Relaxed structures: Fm-3m KBr(110) on Ibam Ba2ZnAs2(010)

3 cells of KBr(110) on 2 of Ba2ZnAs2(010), with [001] along [001]; the film is strained by +0.0% and −0.9% in the plane and +0.7% along its normal. The learned potential PET-MAD placed the film on the substrate, for up to three pairs of terminations. DFT then relaxed up to 6 Å on each side of the interface, with the rest of the substrate held and the rest of the film rigid, and the same atoms of each slab alone.

The interface (32 As, 32 Ba, 24 Br, 24 K and 16 Zn atoms), relaxed in r2SCAN+rVV10:
128
Lattice="6.543 0 0 0 13.7614 0 0 0 57.6" pbc="T T F"
Ba 3.272 1.462 7.249
Ba 6.541 5.43 7.247
Ba 3.272 8.343 7.249
Ba 6.541 12.31 7.247
As 0 2.061 7.698
As 3.267 4.833 7.698
As 0 8.942 7.698
As 3.267 11.714 7.698
Zn 1.639 3.448 9.143
Zn 4.907 3.45 9.145
Zn 1.639 10.329 9.143
Zn 4.907 10.33 9.145
As 3.272 2.05 10.529
As 0 4.838 10.531
As 3.272 8.931 10.529
As 0 11.719 10.531
Ba 0 1.338 10.986
Ba 3.27 5.554 10.988
Ba 0 8.219 10.986
Ba 3.27 12.435 10.988
Ba 3.272 2.097 13.932
Ba 0 4.784 13.932
Ba 3.272 8.978 13.932
Ba 0 11.664 13.932
As 0 1.385 14.356
As 3.272 5.495 14.356
As 0 8.266 14.356
As 3.272 12.376 14.356
Zn 1.636 0 15.801
Zn 4.907 0 15.801
Zn 1.636 6.881 15.801
Zn 4.907 6.881 15.801
As 3.272 1.385 17.247
As 0 5.495 17.247
As 3.272 8.266 17.247
As 0 12.376 17.247
Ba 0 2.097 17.67
Ba 3.272 4.784 17.67
Ba 0 8.978 17.67
Ba 3.272 11.664 17.67
Ba 3.272 1.343 20.651
Ba 0 5.537 20.651
Ba 3.272 8.224 20.651
Ba 0 12.418 20.651
As 0 2.055 21.074
As 3.272 4.826 21.074
As 0 8.936 21.074
As 3.272 11.706 21.074
Zn 1.636 3.44 22.519
Zn 4.907 3.44 22.519
Zn 1.636 10.321 22.519
Zn 4.907 10.321 22.519
As 3.272 2.055 23.965
As 0 4.826 23.965
As 3.272 8.936 23.965
As 0 11.706 23.965
Ba 0 1.343 24.388
Ba 3.272 5.537 24.388
Ba 0 8.224 24.388
Ba 3.272 12.418 24.388
Ba 3.318 2.115 27.38
Ba 0.05 4.781 27.38
Ba 3.298 8.999 27.357
Ba 0.068 11.667 27.363
As 0.057 1.399 27.791
As 3.327 5.498 27.788
As 0.022 8.277 27.787
As 3.361 12.391 27.787
Zn 1.704 0.004 29.232
Zn 4.994 0.017 29.207
Zn 1.688 6.891 29.224
Zn 4.936 6.895 29.196
As 3.252 8.316 30.634
As 0.144 12.347 30.648
As 3.298 1.412 30.677
As 0.101 5.494 30.671
Ba 6.49 8.934 31.035
Ba 3.446 11.723 31.036
Ba 6.538 2.023 31.105
Ba 3.415 4.896 31.112
Br 4.893 10.432 34.006
K 2.495 1.258 34.112
K 0.972 5.833 34.097
Br 4.274 5.711 34.236
K 1.604 10.5 34.241
Br 5.73 1.391 34.261
Br 1.729 3.563 36.427
K 4.687 8.13 36.358
Br 1.415 8.167 36.38
Br 1.963 12.74 36.417
K 5.227 12.745 36.377
K 5 3.567 36.488
K 1.706 1.272 38.734
Br 4.978 1.272 38.734
K 1.706 5.859 38.734
Br 4.978 5.859 38.734
K 1.706 10.446 38.734
Br 4.978 10.446 38.734
Br 1.706 3.566 41.063
K 4.978 3.566 41.063
Br 1.706 8.153 41.063
K 4.978 8.153 41.063
Br 1.706 12.74 41.063
K 4.978 12.74 41.063
K 1.706 1.272 43.392
Br 4.978 1.272 43.392
K 1.706 5.859 43.392
Br 4.978 5.859 43.392
K 1.706 10.446 43.392
Br 4.978 10.446 43.392
Br 1.706 3.566 45.721
K 4.978 3.566 45.721
Br 1.706 8.153 45.721
K 4.978 8.153 45.721
Br 1.706 12.74 45.721
K 4.978 12.74 45.721
K 1.71 1.274 48.094
Br 4.981 1.274 48.056
K 1.71 5.861 48.094
Br 4.981 5.861 48.056
K 1.71 10.448 48.094
Br 4.981 10.448 48.056
Br 1.706 3.572 50.348
K 4.975 3.564 50.286
Br 1.706 8.159 50.348
K 4.975 8.151 50.286
Br 1.706 12.746 50.348
K 4.975 12.738 50.286

The strained slab of Fm-3m KBr(110) alone (24 Br and 24 K atoms), relaxed in r2SCAN+rVV10:
48
Lattice="6.543 0 0 0 13.7614 0 0 0 30.24" pbc="T T F"
Br 4.942 1.287 7.005
Br 5.007 5.871 6.991
Br 5.084 10.463 6.999
K 1.661 1.28 7.074
K 1.735 5.867 7.062
K 1.814 10.453 7.07
K 5.035 8.162 9.248
Br 1.716 3.579 9.304
K 4.987 3.583 9.258
Br 1.761 8.164 9.301
Br 1.738 12.749 9.307
K 5.01 12.753 9.257
K 1.736 1.282 11.635
Br 5.007 1.282 11.635
K 1.736 5.87 11.635
Br 5.007 5.87 11.635
K 1.736 10.457 11.635
Br 5.007 10.457 11.635
Br 1.736 3.576 13.964
K 5.007 3.576 13.964
Br 1.736 8.163 13.964
K 5.007 8.163 13.964
Br 1.736 12.75 13.964
K 5.007 12.75 13.964
K 1.736 1.282 16.294
Br 5.007 1.282 16.294
K 1.736 5.87 16.294
Br 5.007 5.87 16.294
K 1.736 10.457 16.294
Br 5.007 10.457 16.294
Br 1.736 3.576 18.623
K 5.007 3.576 18.623
Br 1.736 8.163 18.623
K 5.007 8.163 18.623
Br 1.736 12.75 18.623
K 5.007 12.75 18.623
K 1.74 1.284 20.996
Br 5.011 1.284 20.958
K 1.74 5.872 20.996
Br 5.011 5.871 20.958
K 1.74 10.459 20.996
Br 5.011 10.459 20.958
Br 1.735 3.582 23.249
K 5.004 3.574 23.188
Br 1.735 8.169 23.249
K 5.004 8.161 23.188
K 5.004 12.749 23.188
Br 1.735 12.756 23.249
